Relaxed structures: amorphous Si31Al29B29La11 oxynitride with 48% N

A learned potential made each cell by melting and quenching, and DFT then relaxed it at 0 K.

A cell of the glass, with its volume free (Al12B12La5N27O29Si13), relaxed in r2SCAN+rVV10:
98
Lattice="10.492 0 0 0 10.492 0 0 0 10.492" pbc="T T T"
O 2.39 5.358 0.024
B 5.917 4.788 0.102
N 0.102 7.871 0.07
B 1.541 7.919 0.127
O 6.034 8.984 0.097
O 1.899 1.762 0.338
B 5.584 10.297 0.321
O 8.858 6.291 0.545
La 4.36 7.313 0.541
Si 6.742 2.239 0.749
O 10.045 10.353 0.818
N 4.385 0.171 1.034
O 10.42 4.129 0.98
B 9.829 7.19 1.063
N 8.304 2.442 1.275
O 6.24 5.38 1.254
O 2.231 8.192 1.262
La 2.256 3.801 1.702
Al 9.03 0.822 1.839
La 1.853 10.461 1.847
B 4.53 1.297 1.887
N 5.652 2.222 2.052
Si 9.534 3.266 2.127
O 7.762 10.24 2.315
O 9.949 7.289 2.405
O 3.376 1.706 2.724
N 10.369 1.857 2.68
N 3.138 5.865 2.721
La 7.741 6.307 2.779
B 4.254 6.278 3.273
N 9.229 4.41 3.38
O 5.263 9.952 3.415
N 5.417 6.892 3.555
Si 6.869 10.135 3.652
Al 6.126 2.412 3.89
La 1.235 6.935 4.065
O 2.486 9.002 4.202
O 7.272 8.639 4.254
Si 3.266 2.13 4.441
N 1.768 2.973 4.437
Al 0.265 1.794 4.461
N 7.063 1.013 4.621
Al 4.135 9.655 4.679
N 4.648 2.966 4.825
O 7.031 3.871 4.759
B 1.947 10.232 4.822
N 0.556 10.473 4.811
Si 8.716 4.012 4.936
Si 6.07 7.688 4.912
N 3.078 0.587 5.127
O 9.271 2.484 5.406
B 1.653 3.936 5.54
N 2.055 5.312 5.46
O 7.104 6.574 5.551
Al 5.511 4.26 5.742
O 9.611 7.67 5.7
N 4.986 8.562 5.85
O 4.479 5.671 6.024
Al 8.107 1.221 6.067
Al 10.271 9.327 6.102
N 9.098 5.052 6.228
B 3.094 5.525 6.416
Si 8.517 6.67 6.453
N 1.048 3.441 6.755
N 8.961 10.331 6.832
O 1.249 8.729 6.938
O 6.096 4.455 7.444
Si 5.087 8.873 7.51
Al 10.185 4.377 7.556
O 7.334 1.98 7.703
B 1.373 2.441 7.653
N 3.07 5.524 7.827
B 3.635 0.775 7.87
O 4.843 1.44 7.88
N 6.583 9.835 7.869
B 8.237 9.844 7.912
N 2.422 1.53 8.028
Al 4.917 5.79 8.003
O 8.09 7.066 7.951
N 3.644 9.799 7.987
Si 2.085 9.039 8.282
Al 7.255 3.623 8.429
Si 6.264 0.904 8.475
N 5.402 7.506 8.464
O 0.356 2.3 8.706
O 8.849 4.174 8.838
O 0.435 5.472 8.824
Al 7.067 8.241 9.032
Si 2.041 5.939 9.051
N 8.619 9.341 9.176
N 2.262 7.655 9.343
N 1.083 10.044 9.331
Si 1.416 1.236 9.395
O 5.01 5.303 9.763
Si 10.075 9.405 9.979
O 6.524 3.566 10.124
Al 9.72 5.027 10.122
N 6.387 0.939 10.171

A cell of the glass, with its volume free (Al12B12La5N27O29Si13), relaxed in r2SCAN+rVV10:
98
Lattice="10.6148 0 0 0 10.6148 0 0 0 10.6148" pbc="T T T"
B 6.324 4.106 0.087
N 3.877 9.088 0.344
Si 2.48 8.066 0.441
N 7.619 4.208 0.484
N 9.976 5.956 0.846
O 5.864 6.963 0.848
Al 8.223 2.44 1.04
O 1.068 8.595 1.107
N 6.981 10.267 1.135
O 3.229 6.939 1.341
O 3.267 3.692 1.507
Si 4.626 7.873 1.458
B 0.055 5.238 1.744
O 4.816 1.401 1.793
Al 0.618 2.682 1.855
O 9.551 2.316 2.12
Si 6.194 0.635 2.2
B 0.346 8.548 2.318
O 7.19 2.008 2.468
O 9.925 9.363 2.493
Al 4.32 2.895 2.648
N 0.592 4.373 2.578
N 1.285 1.203 2.712
N 5.116 8.134 2.998
La 6.848 6.42 3.138
O 0.696 7.547 3.201
B 2.254 1.625 3.471
N 5.571 4.004 3.464
O 8.478 4.53 3.639
O 6.118 0.012 3.701
La 9.494 0.645 3.686
Al 7.254 3.286 3.774
N 3.267 2.304 4.068
Al 10.177 4.281 4.164
Si 5.312 9.275 4.199
O 8.968 7.401 4.536
Si 0.008 7.136 4.614
B 5.291 4.411 4.821
O 10.437 2.76 4.992
O 0.268 5.641 5.01
O 3.991 9.669 5.018
O 7.639 2.342 5.175
N 6.469 8.413 5.161
B 3.299 2.968 5.325
O 6.277 5.235 5.37
O 0.576 0.23 5.552
O 4.193 3.995 5.575
O 0.571 8.215 5.725
Si 8.075 8.173 5.696
N 8.875 9.6 6.116
Al 0.69 1.901 6.201
O 2.383 2.553 6.313
B 6.138 7.754 6.418
Si 10.539 9.593 6.384
Si 7.428 2.187 6.775
La 2.92 8.88 6.753
Al 7.219 5.318 6.986
N 7.407 7.225 6.962
N 6.525 0.744 7.066
O 9.034 5.083 7.061
N 4.922 7.732 7.131
O 8.901 1.568 7.401
O 3.06 6.29 7.478
B 4.444 6.41 7.52
Al 8.067 10.472 7.548
N 6.979 3.547 7.652
Si 5.159 0.948 8.004
Al 2.776 1.853 8.043
N 4.478 2.523 7.951
B 9.936 5.183 8.017
N 5.396 5.5 8.029
N 0.426 9.627 7.986
N 0.81 1.593 8.053
N 3.651 0.1 8.168
O 0.26 6.189 8.172
Si 5.445 3.827 8.306
B 0.787 0.23 8.617
Al 1.924 5.976 8.737
Al 9.683 2.212 9.008
N 7.987 9.566 9.138
N 10.006 4.176 9.233
La 6.332 7.722 9.299
O 5.708 0.511 9.601
N 2.103 4.361 9.646
O 8.3 6.409 9.559
O 1.927 7.507 9.639
La 10.057 8.196 9.778
B 0.797 3.786 9.857
O 1.149 0.192 9.99
Al 3.979 0.136 10.132
N 8.351 1.549 10.102
Si 7.373 0.161 10.215
N 2.977 1.792 10.195
N 5.128 3.843 10.163
B 1.582 1.504 10.342
Si 8.918 5.173 10.394
Si 3.391 3.476 10.547
N 0.586 2.537 10.583

A cell of the glass, with its volume free (Al13B13La4N28O31Si14), relaxed in r2SCAN+rVV10:
103
Lattice="10.8502 0 0 0 10.8502 0 0 0 10.8502" pbc="T T T"
N 3.898 1.93 0.126
Al 1.675 9.379 0.06
Al 5.724 1.674 0.197
O 5.802 6.228 0.37
O 0.437 2.531 0.532
B 1.03 1.272 0.777
Al 2.607 5.259 0.795
N 6.136 0.028 0.928
B 4.91 6.983 1.098
B 4.078 2.895 1.167
Si 10.285 5.499 1.246
O 3.631 6.576 1.203
O 9.923 7.081 1.211
Si 4.77 9.852 1.167
N 5.478 2.87 1.646
O 3.083 3.742 1.61
O 1.02 5.311 1.553
N 5.388 8.296 1.622
O 1.712 8.681 1.65
B 7.084 10.823 2.028
N 1.201 0.982 2.192
N 3.843 10.303 2.581
N 7.56 1.185 2.68
O 9.665 4.967 2.686
N 7.394 9.496 2.712
B 6.269 8.454 2.771
Si 6.429 2.394 2.894
Si 2.627 9.106 2.868
La 0.994 3.43 3.093
B 8.668 9.069 3.209
O 9.802 9.976 3.221
Al 2.803 0.719 3.309
Si 0.318 0.059 3.395
O 8.719 7.818 3.836
O 3.165 7.91 3.775
O 1.662 10.042 3.911
Al 9.379 6.122 4.011
N 5.979 7.743 4.017
N 2.355 5.254 4.328
N 0.087 1.269 4.538
N 6.261 2.854 4.492
N 2.906 1.983 4.641
B 1.29 5.99 4.639
Si 4.445 7.912 4.749
La 8.483 0.8 4.935
N 0.084 6.44 4.928
B 3.461 5.367 5.161
N 8.052 5.525 5.171
Al 7.336 7.262 5.193
Al 4.555 2.685 5.4
Al 7.526 3.806 5.487
Si 1.347 1.872 5.568
O 4.013 6.578 5.658
O 4.168 4.392 5.836
O 0.766 3.393 5.877
N 4.509 9.225 5.859
B 5.795 9.567 5.918
O 8.929 2.8 6.002
N 7.077 9.781 6.099
O 9.567 10.276 6.571
Al 10.471 6.689 6.72
N 8.707 7.582 6.738
O 6.347 6.537 6.786
O 5.283 2.18 6.927
N 1.494 1.08 7.021
Al 10.244 3.557 6.993
Si 8.411 9.238 7.018
O 7.065 4.096 7.205
Al 4.83 5.653 7.205
Si 7.9 5.851 7.177
N 9.591 5.209 7.473
B 2.585 0.911 7.722
N 1.219 6.87 7.663
Si 5.884 3.184 8.048
O 1.002 9.373 8.001
O 3.824 6.669 8.284
B 1.213 8.133 8.345
O 4.912 4.384 8.438
La 4.148 9.082 8.397
N 3.551 0.584 8.558
O 10.688 2.914 8.64
O 8.23 9.77 8.614
La 10.508 0.227 8.662
Si 2.331 6.39 8.882
O 7.696 5.988 8.951
Al 9.45 5.643 9.247
O 6.268 8.481 9.176
N 6.517 2.304 9.424
O 10.186 7.179 9.497
B 7.534 9 9.538
O 2.03 7.962 9.601
B 7.809 2.098 9.727
O 2.207 5.221 9.934
Al 6.853 7.013 10.143
Si 3.151 0.651 10.216
N 8.998 1.834 10.19
Si 10.211 3.047 10.224
N 1.468 0.462 10.531
N 8.073 8.34 10.648
N 9.793 4.621 10.709
O 10.688 9.372 10.711
N 3.666 9.894 10.699
Si 9.73 8.08 10.764

A cell of the glass, with its volume free (Al12B12La5N27O29Si13), relaxed in r2SCAN+rVV10:
98
Lattice="10.47 0 0 0 10.47 0 0 0 10.47" pbc="T T T"
N 6.626 7.014 0.091
B 8.374 4.536 0.349
O 0.148 10.073 0.308
Al 9.608 1.092 0.356
B 2.562 3.829 0.367
N 3.341 9.947 0.47
N 1.36 3.215 0.643
O 5.247 1.08 0.724
Al 5.424 3.865 0.779
O 7.197 4.12 0.944
Si 6.786 0.537 1.047
Si 10.355 6.282 1.063
O 9.635 7.77 1.057
N 6.526 9.3 1.15
N 9.27 5.057 1.323
B 6.331 6.482 1.364
O 5.225 5.632 1.551
Si 10.278 9.155 1.618
N 9.944 1.642 2.139
Si 0.924 2.544 2.28
O 4.899 3.077 2.325
N 1.059 6.364 2.276
B 1.848 7.548 2.319
O 3.203 7.522 2.338
O 1.273 8.837 2.313
B 8.829 0.754 2.542
N 7.423 1.254 2.498
N 7.09 6.77 2.614
Al 7.5 8.708 2.565
N 9.039 9.79 2.598
N 2.393 1.843 2.706
Al 3.954 5.978 2.721
La 3.582 10.12 2.722
Al 8.212 5.036 2.816
Si 3.519 3.033 3.195
O 3.01 4.612 3.214
O 0.5 3.68 3.436
B 6.971 2.274 3.512
N 7.56 3.592 3.773
Al 0.59 5.433 3.816
N 6.363 8.761 4.131
N 9.284 5.755 4.221
O 4.767 6.525 4.209
Si 6.305 7.013 4.157
O 6.316 1.711 4.579
O 3.694 2.6 4.76
O 2.91 8.866 4.835
La 9.568 2.481 4.988
B 8.671 6.726 5.043
B 6.084 9.255 5.337
Al 7.077 4.47 5.369
O 1.163 6.018 5.447
N 7.238 6.401 5.439
O 8.297 0.311 5.58
N 9.404 7.928 5.617
N 0.421 10.331 5.595
O 5.387 4.389 5.746
Si 1.84 9.318 5.926
Al 6.658 1.022 6.125
Si 4.382 3.189 6.07
Si 9.373 9.641 6.119
B 1.208 0.916 6.301
La 3.512 6.627 6.364
Si 0.247 7.061 6.402
N 0.953 2.272 6.463
N 5.844 9.776 6.524
O 7.985 3.661 6.681
O 2.374 0.231 6.776
O 5.146 1.933 6.781
N 1.425 8.089 7.029
N 3.329 3.866 7.255
Si 1.837 3.129 7.607
O 9.831 6.233 7.568
O 9.186 9.696 7.761
O 7.249 1.384 7.872
O 3.947 8.421 7.942
O 5.014 5.98 8.039
Si 5.188 9.417 8.129
O 0.873 4.289 8.225
La 7.165 6.619 8.265
Al 7.642 3.254 8.393
Al 5.484 1.811 8.51
Al 4.443 4.479 8.706
Si 10.186 5.221 8.822
Al 7.892 10.343 8.753
N 4.598 0.328 8.955
O 2.092 2.176 8.973
N 6.62 8.946 8.998
La 2.063 9.743 9.087
N 5.908 3.433 9.17
N 8.679 4.521 9.349
O 10.32 2.021 9.579
B 1.068 2.474 9.882
O 0.423 6.129 9.978
N 7.932 0.808 10.305
B 4.372 0.239 10.404
N 3.685 4.3 10.389
B 6.559 8.433 10.447

A cell of the glass, with its volume free (Al12B12La5N27O29Si13), relaxed in r2SCAN+rVV10:
98
Lattice="10.4608 0 0 0 10.4608 0 0 0 10.4608" pbc="T T T"
Si 2.661 3.729 0.027
Si 0.227 7.096 0.087
O 4.224 3.215 0.203
N 9.69 8.524 0.195
B 0.014 9.819 0.316
O 9.777 0.555 0.434
N 5.922 5.468 0.549
Si 10.254 2.171 0.567
Si 6.601 7.054 0.663
Al 4.182 9.297 0.889
O 5.547 8.225 1.109
O 2.242 4.64 1.34
O 1.032 9.711 1.496
N 1.079 7.245 1.636
O 4.992 0.289 1.667
B 1.767 8.509 1.855
O 6.926 3.423 2.07
Si 6.653 5.144 2.067
N 7.48 6.682 2.137
N 10.359 2.194 2.233
Si 1.641 5.745 2.325
N 3.073 8.723 2.345
Al 1.218 0.856 2.486
O 2.808 1.407 2.661
O 0.167 5.202 2.874
Si 4.323 1.021 3.02
B 6.017 3.32 3.204
La 9.494 7.323 3.232
La 6.307 8.843 3.346
Al 9.136 1.278 3.482
Al 0.032 3.562 3.489
O 2.594 6.091 3.532
N 8.041 10.278 3.505
N 5.952 4.783 3.617
N 5.213 2.299 3.669
O 0.301 0.361 3.893
Si 3.38 8.702 4.053
O 4.236 10.19 4.12
N 9.087 2.886 4.383
O 1.559 3.366 4.365
La 3.733 4.602 4.723
O 4.498 7.755 4.804
O 1.972 8.532 4.833
B 6.582 5.253 4.916
N 8.102 5.224 4.977
B 8.258 3.719 5.107
O 8.132 7.995 5.105
B 2.051 2.424 5.211
B 0.381 0.443 5.307
Al 8.275 9.78 5.289
O 0.057 7.025 5.745
N 1.511 1.205 5.766
N 3.284 2.577 6.012
O 7.298 3.2 6.009
O 6.69 10.221 6.027
N 9.77 10.375 6.021
N 5.751 5.413 6.058
Al 8.777 6.607 6.063
Si 1.502 7.729 6.22
Al 4.709 6.893 6.648
B 2.574 1.507 6.717
La 5.568 1.903 6.689
B 5.825 9.406 6.732
N 2.768 6.647 6.894
O 4.571 10.006 6.997
N 6.058 8.115 7.138
Al 7.12 4.5 7.321
N 1.291 8.95 7.401
N 8.112 6.135 7.742
Al 10.28 10.103 7.711
O 0.626 5.193 7.903
O 8.791 3.682 8.036
N 2.825 1.076 8.057
O 10.258 1.541 8.297
Si 2.038 5.868 8.331
Si 6.788 7.149 8.29
B 8.055 0.213 8.528
N 7.767 1.491 8.458
O 5.973 3.715 8.507
Si 4.031 10.436 8.527
O 5.383 6.293 8.557
N 8.67 9.478 8.559
B 8.98 2.388 8.652
Al 9.527 5.168 8.654
Si 1.941 8.743 8.948
Al 1.38 1.391 9.05
O 5.335 0.68 9.121
N 3.03 4.79 9.178
N 1.517 7.188 9.448
Al 4.889 4.826 9.512
N 3.449 9.268 9.612
O 0.92 10.025 9.557
B 8.569 8.579 9.715
N 7.402 7.754 9.788
O 9.04 2.818 10.164
O 9.804 5.781 10.298
N 1.395 2.521 10.422
La 6.355 2.18 10.459

A cell of the glass, with its volume free (Al12B13La4N27O29Si13), relaxed in r2SCAN+rVV10:
98
Lattice="10.5345 0 0 0 10.5345 0 0 0 10.5345" pbc="T T T"
Si 5.916 4.93 0.009
N 4.644 3.823 0.1
N 9.821 5.11 0.214
O 8.597 1.071 0.336
N 7.476 4.355 0.298
N 4.997 9.871 0.322
B 10.35 8.654 0.445
Si 1.599 2.455 0.594
Si 3.759 0.455 1.005
Si 4.086 6.887 1.299
N 0.58 1.367 1.397
O 5.597 5.942 1.413
B 7.582 3.615 1.528
Si 9.42 1.641 1.641
O 2.324 3.605 1.585
O 10.462 9.35 1.652
N 2.652 9.853 1.684
Si 9.671 4.848 1.909
B 1.947 4.886 1.935
O 2.887 5.911 1.908
Al 4.609 3.253 2.001
N 8.945 3.256 2.015
Al 5.936 9.236 2.109
N 4.286 1.485 2.199
Si 1.088 10.389 2.154
O 6.465 3.372 2.291
N 7.366 8.09 2.27
O 0.681 5.09 2.448
N 4.364 8.069 2.484
O 8.532 5.646 2.739
B 3.443 9.138 2.696
Al 6.949 6.398 2.79
O 8.92 0.953 3.03
B 8.203 8.562 3.203
O 4.077 4.049 3.535
N 6.178 10.323 3.563
N 0.988 0.002 3.806
Al 4.685 0.721 3.808
O 3.539 9.746 4
Al 9.789 0.019 4.234
N 1.513 7.694 4.24
O 6.119 6.374 4.385
N 8.72 9.032 4.35
La 7.542 2.556 4.486
La 3.527 6.344 4.643
Al 1.95 9.366 4.746
O 5.092 2.063 4.939
B 0.503 7.109 4.851
Si 3.931 3.243 4.991
Al 7.11 9.803 4.991
O 2.556 2.404 5.102
O 10.259 1.196 5.555
O 10.226 6.455 5.591
Al 1.489 1.259 5.812
B 6.103 6.572 5.782
O 4.11 4.462 6.028
N 7.797 0.56 6.139
O 8.487 3.616 6.104
O 1.996 10.116 6.31
O 6.945 5.807 6.537
N 5.07 7.364 6.454
O 6.163 9.51 6.599
O 2.198 6.458 6.698
Al 9.386 0.938 7.012
Al 0.556 5.979 7.122
B 5.248 8.564 7.215
B 7.079 10.498 7.216
N 0.343 4.158 7.32
O 1.384 1.671 7.615
Si 9.195 3.706 7.557
Si 7.364 6.088 8.083
La 3.68 5.85 8.229
O 10.526 7.339 8.224
O 7.749 7.633 8.193
N 9.074 2.206 8.322
Si 1.349 3.174 8.252
O 3.029 3.467 8.426
N 9.799 10.236 8.425
N 4.683 9.103 8.472
N 7.235 0.083 8.628
N 8.508 4.949 8.574
La 1.742 10.014 8.67
O 4.992 1.681 8.827
Al 9.153 8.493 8.766
O 6.052 5.75 9.117
Al 5.557 0.083 9.213
Si 8.678 0.841 9.247
B 0.812 7.16 9.423
Si 3.963 2.657 9.547
N 1.389 5.842 9.489
N 0.898 3.378 9.907
B 4.53 8.633 9.865
B 0.58 4.846 10.04
B 8.636 4.802 10.031
N 0.995 8.313 10.216
N 4.055 7.383 10.257
N 2.893 1.519 10.396
O 9.102 8.394 10.506
